Relaxed structures: P4/nmm BiOI(001) on Pmc21 AlInN2(100) [wurtzite (11-20)]

2 cells of BiOI(001) on 1 of AlInN2(100), with [1-10] along [001]; the film is strained by +2.0% and −5.0% in the plane and +3.5% along its normal. The learned potential PET-MAD placed the film on the substrate, for up to three pairs of terminations. DFT then relaxed up to 6 Å on each side of the interface, with the rest of the substrate held and the rest of the film rigid, and the same atoms of each slab alone.

The interface (12 Al, 8 Bi, 8 I, 12 In, 24 N and 8 O atoms), relaxed in r2SCAN+rVV10:
72
Lattice="5.3682 0 0 0 5.7621 0 0 0 50.4" pbc="T T F"
N 1.823 2.096 6.784
N 4.508 3.668 6.783
Al 0.074 2.176 7.098
Al 2.759 3.588 7.098
In 2.658 0.976 8.368
In 5.342 4.79 8.369
N 4.833 1.093 8.491
N 2.15 4.671 8.491
Al 0.015 1.969 10.127
N 1.902 2.084 10.079
N 4.587 3.679 10.078
Al 2.7 3.794 10.127
In 2.688 1.014 11.739
N 4.87 1.093 11.739
In 0.004 4.748 11.739
N 2.185 4.669 11.739
Al 0.011 1.957 13.384
N 1.888 2.109 13.384
N 4.572 3.653 13.384
Al 2.695 3.805 13.384
In 2.688 1.014 15.028
N 4.87 1.093 15.028
In 0.004 4.748 15.028
N 2.185 4.669 15.028
Al 0.011 1.957 16.672
N 1.888 2.109 16.672
N 4.572 3.653 16.672
Al 2.695 3.805 16.672
In 2.688 1.014 18.316
N 4.87 1.093 18.316
In 0.004 4.748 18.316
N 2.185 4.669 18.316
Al 0.011 1.957 19.96
N 1.888 2.109 19.96
N 4.572 3.653 19.96
Al 2.695 3.805 19.96
In 2.679 1.014 21.608
N 4.863 1.095 21.586
N 2.179 4.667 21.587
In 5.364 4.748 21.608
Al 5.361 1.947 23.261
N 1.873 2.114 23.28
N 4.557 3.647 23.28
Al 2.677 3.814 23.261
In 2.757 0.933 24.804
N 4.825 1.065 24.819
N 2.141 4.696 24.819
In 0.073 4.828 24.804
I 1.766 1.469 27.775
I 4.451 4.299 27.775
Bi 4.429 1.445 29.655
Bi 1.746 4.327 29.654
O 3.11 0.009 30.894
O 0.427 2.89 30.892
O 3.11 2.88 30.892
O 0.426 5.761 30.894
Bi 1.765 1.447 32.135
Bi 4.449 4.328 32.135
I 4.447 1.438 34.029
I 1.763 4.319 34.029
I 1.763 1.441 37.309
I 4.447 4.322 37.309
Bi 4.444 1.444 39.205
Bi 1.76 4.325 39.205
O 0.42 0 40.445
O 0.42 2.88 40.446
O 3.104 2.881 40.445
O 3.104 5.761 40.446
Bi 1.766 1.445 41.689
Bi 4.45 4.326 41.689
I 4.45 1.434 43.588
I 1.766 4.315 43.588

The strained slab of P4/nmm BiOI(001) alone (8 Bi, 8 I and 8 O atoms), relaxed in r2SCAN+rVV10:
24
Lattice="5.3682 0 0 0 5.7621 0 0 0 30.24" pbc="T T F"
I 1.815 1.436 7.201
I 4.5 4.318 7.202
Bi 4.498 1.447 9.104
Bi 1.815 4.329 9.104
O 0.47 0.001 10.347
O 3.155 0.002 10.344
O 0.471 2.884 10.343
O 3.155 2.884 10.347
Bi 1.813 1.448 11.586
Bi 4.497 4.329 11.586
I 4.495 1.439 13.48
I 1.811 4.32 13.48
I 1.812 1.442 16.76
I 4.496 4.323 16.76
Bi 4.493 1.445 18.655
Bi 1.809 4.326 18.655
O 0.469 0.001 19.896
O 3.153 0 19.897
O 0.469 2.881 19.897
O 3.153 2.882 19.896
Bi 1.814 1.446 21.14
Bi 4.498 4.327 21.14
I 4.498 1.435 23.039
I 1.814 4.316 23.039

The interface (12 Al, 8 Bi, 8 I, 12 In, 24 N and 8 O atoms), relaxed in r2SCAN+rVV10:
72
Lattice="5.3682 0 0 0 5.7621 0 0 0 50.4" pbc="T T F"
In 2.756 0.914 7.104
N 4.811 1.071 7.062
N 2.125 4.695 7.064
In 0.07 4.851 7.101
Al 5.357 1.951 8.623
N 1.869 2.113 8.607
N 4.555 3.653 8.606
Al 2.674 3.813 8.623
In 2.675 1.01 10.286
N 4.859 1.095 10.289
N 2.175 4.669 10.291
In 5.359 4.753 10.287
Al 0.011 1.957 11.922
N 1.888 2.109 11.922
N 4.572 3.653 11.922
Al 2.695 3.805 11.922
In 2.688 1.014 13.566
N 4.87 1.093 13.566
In 0.004 4.748 13.566
N 2.185 4.669 13.566
Al 0.011 1.957 15.21
N 1.888 2.109 15.21
N 4.572 3.653 15.21
Al 2.695 3.805 15.21
In 2.688 1.014 16.854
N 4.87 1.093 16.854
In 0.004 4.748 16.854
N 2.185 4.669 16.854
Al 0.011 1.957 18.498
N 1.888 2.109 18.498
N 4.572 3.653 18.498
Al 2.695 3.805 18.498
In 2.688 1.014 20.142
N 4.87 1.093 20.142
In 0.004 4.748 20.142
N 2.185 4.669 20.142
Al 0.016 1.971 21.762
N 1.901 2.086 21.804
N 4.585 3.676 21.804
Al 2.7 3.791 21.762
N 4.842 1.101 23.395
N 2.158 4.661 23.395
In 2.668 0.974 23.509
In 5.352 4.788 23.509
Al 0.076 2.153 24.823
Al 2.76 3.609 24.823
N 1.845 2.08 25.106
N 4.529 3.682 25.106
I 4.484 1.376 27.569
I 1.8 4.392 27.568
Bi 1.774 1.443 29.42
Bi 4.458 4.329 29.419
O 0.453 0.008 30.654
O 3.139 -0.001 30.654
O 0.452 2.88 30.659
O 3.137 2.891 30.659
Bi 4.476 1.448 31.899
Bi 1.792 4.329 31.899
I 1.79 1.438 33.793
I 4.474 4.319 33.793
I 4.474 1.441 37.073
I 1.79 4.322 37.073
Bi 1.787 1.444 38.968
Bi 4.471 4.325 38.968
O 3.131 0 40.209
O 0.447 2.881 40.209
O 3.131 2.88 40.21
O 0.447 5.761 40.21
Bi 4.477 1.446 41.453
Bi 1.793 4.327 41.453
I 1.793 1.435 43.352
I 4.477 4.316 43.352
